Relaxed surfaces of Ga2Ni2Ge (P3m1)

Miller indices refer to the conventional cell with roughly a = 4.0 Å, c = 4.9 Å. A slab's termination, or an adsorbate's site, needn't be the most stable one. Unless it was free, the lattice is the bulk crystal's, which may come from another functional.

A (11-20) slab (12 Ga, 6 Ge and 12 Ni atoms), relaxed in r2SCAN:
30
Lattice="4.7828 0 0 0 7.0477 0 0 0 24.1524" pbc="T T F"
Ge 1.691 2.436 6.843
Ga 3.118 4.69 6.889
Ga 0.04 7.033 6.855
Ni 4.122 2.318 7.037
Ni 0.709 4.713 7.105
Ga 3.07 1.178 8.909
Ga 4.76 3.508 9.014
Ge 1.713 5.894 8.96
Ni 0.692 1.151 9.102
Ni 4.099 5.882 9.094
Ge 1.708 2.32 11.041
Ga 3.067 4.703 11.037
Ni 4.085 2.365 11.061
Ni 0.696 4.672 11.076
Ga 4.734 7.042 11.071
Ni 0.696 1.148 13.076
Ga 3.067 1.179 13.115
Ga 4.734 3.518 13.082
Ge 1.708 5.844 13.111
Ni 4.085 5.889 13.092
Ni 0.692 4.674 15.05
Ni 4.099 2.358 15.059
Ga 4.76 7.032 15.138
Ge 1.713 2.37 15.192
Ga 3.07 4.702 15.243
Ni 0.709 1.189 17.048
Ni 4.122 5.842 17.115
Ga 3.118 1.166 17.263
Ga 0.04 3.51 17.297
Ge 1.691 5.96 17.31

A (01-11) slab (10 Ga, 5 Ge and 10 Ni atoms), relaxed in r2SCAN with the first 9 atoms held:
25
Lattice="4.069 0 0 -2.0345 5.9407 0 0 0 27.0925" pbc="T T F"
Ni 0 3.362 11.237
Ge 2.034 4.86 11.592
Ga 0 1.425 12.664
Ni 2.034 2.93 13.014
Ga 0 4.157 13.569
Ni 2.034 5.452 14.074
Ge 2.034 1.01 14.429
Ga 2.034 3.515 15.501
Ni 0 5.02 15.851
Ga 2.034 3.425 7.161
Ni 0 4.771 7.516
Ga 0 0.141 7.668
Ni 2.034 1.307 8.387
Ge 0 2.749 8.727
Ga 0 5.314 9.841
Ni 0 0.857 10.205
Ga 2.034 2.083 10.705
Ga 0 0.27 16.475
Ni 2.034 1.569 16.85
Ge 0 3.057 17.248
Ga 0 5.651 18.389
Ni 0 1.158 18.738
Ga 2.034 2.317 19.416
Ni 0 3.628 19.55
Ge 2.034 4.974 19.972

A (0001) slab (6 Ga, 3 Ge and 6 Ni atoms), relaxed in r2SCAN with the first 5 atoms held:
15
Lattice="4.069 0 0 -2.0345 3.5238 0 0 0 26.9476" pbc="T T F"
Ga 0 2.349 11.773
Ni 2.034 1.175 12.777
Ga 0 0 13.435
Ni 0 2.349 14.179
Ge 2.034 1.175 15.175
Ga 0 2.349 6.993
Ni 2.034 1.175 7.905
Ga 0 0 8.418
Ni 0 2.349 9.432
Ge 2.034 1.175 10.333
Ga 0 2.349 16.6
Ni 2.034 1.175 17.532
Ga 0 0 18.451
Ni 0 2.349 18.963
Ge 2.034 1.175 20.028

A (10-10) slab (8 Ga, 4 Ge and 8 Ni atoms), relaxed in r2SCAN with the first 7 atoms held:
20
Lattice="4.069 0 0 0 4.7828 0 0 0 26.9007" pbc="T T F"
Ni 0 0.714 11.688
Ga 0 3.091 11.688
Ge 2.034 1.71 12.863
Ni 2.034 4.095 12.863
Ga 0 4.753 14.038
Ni 2.034 0.714 15.212
Ga 2.034 3.091 15.212
Ga 0 0.334 6.896
Ni 2.034 0.67 8.145
Ga 2.034 3.069 8.063
Ge 0 1.72 9.339
Ni 0 4.103 9.363
Ga 2.034 4.741 10.484
Ni 0 4.104 16.334
Ge 0 1.721 16.492
Ga 2.034 4.725 17.542
Ni 0 0.676 18.695
Ga 0 3.071 18.972
Ni 2.034 4.043 19.748
Ge 2.034 1.622 19.903

A (01-12) slab (12 Ga, 6 Ge and 12 Ni atoms), relaxed in r2SCAN with the first 10 atoms held:
30
Lattice="4.069 0 0 0 8.5173 0 0 0 24.0505" pbc="T T F"
Ge 0 0.218 10.948
Ni 2.034 4.473 10.953
Ga 0 2.938 11.124
Ga 0 5.815 11.068
Ni 2.034 7.204 11.112
Ge 2.034 3.134 12.926
Ni 0 7.389 12.932
Ga 2.034 0.214 13.046
Ni 0 1.603 13.091
Ga 2.034 5.853 13.103
Ga 0 0.088 6.861
Ge 0 2.95 6.896
Ga 0 5.757 7.096
Ni 2.034 7.285 7.116
Ni 2.034 1.413 7.209
Ge 2.034 5.808 8.925
Ni 0 1.608 9.027
Ga 2.034 2.982 8.954
Ga 2.034 0.091 9.148
Ni 0 4.331 9.174
Ni 2.034 1.757 14.858
Ge 0 5.98 14.908
Ni 2.034 4.464 15.011
Ga 0 0.27 15.142
Ga 0 3.03 15.191
Ni 0 4.682 16.847
Ni 0 7.294 16.942
Ge 2.034 0.342 16.954
Ga 2.034 3.077 17.167
Ga 2.034 5.946 17.272
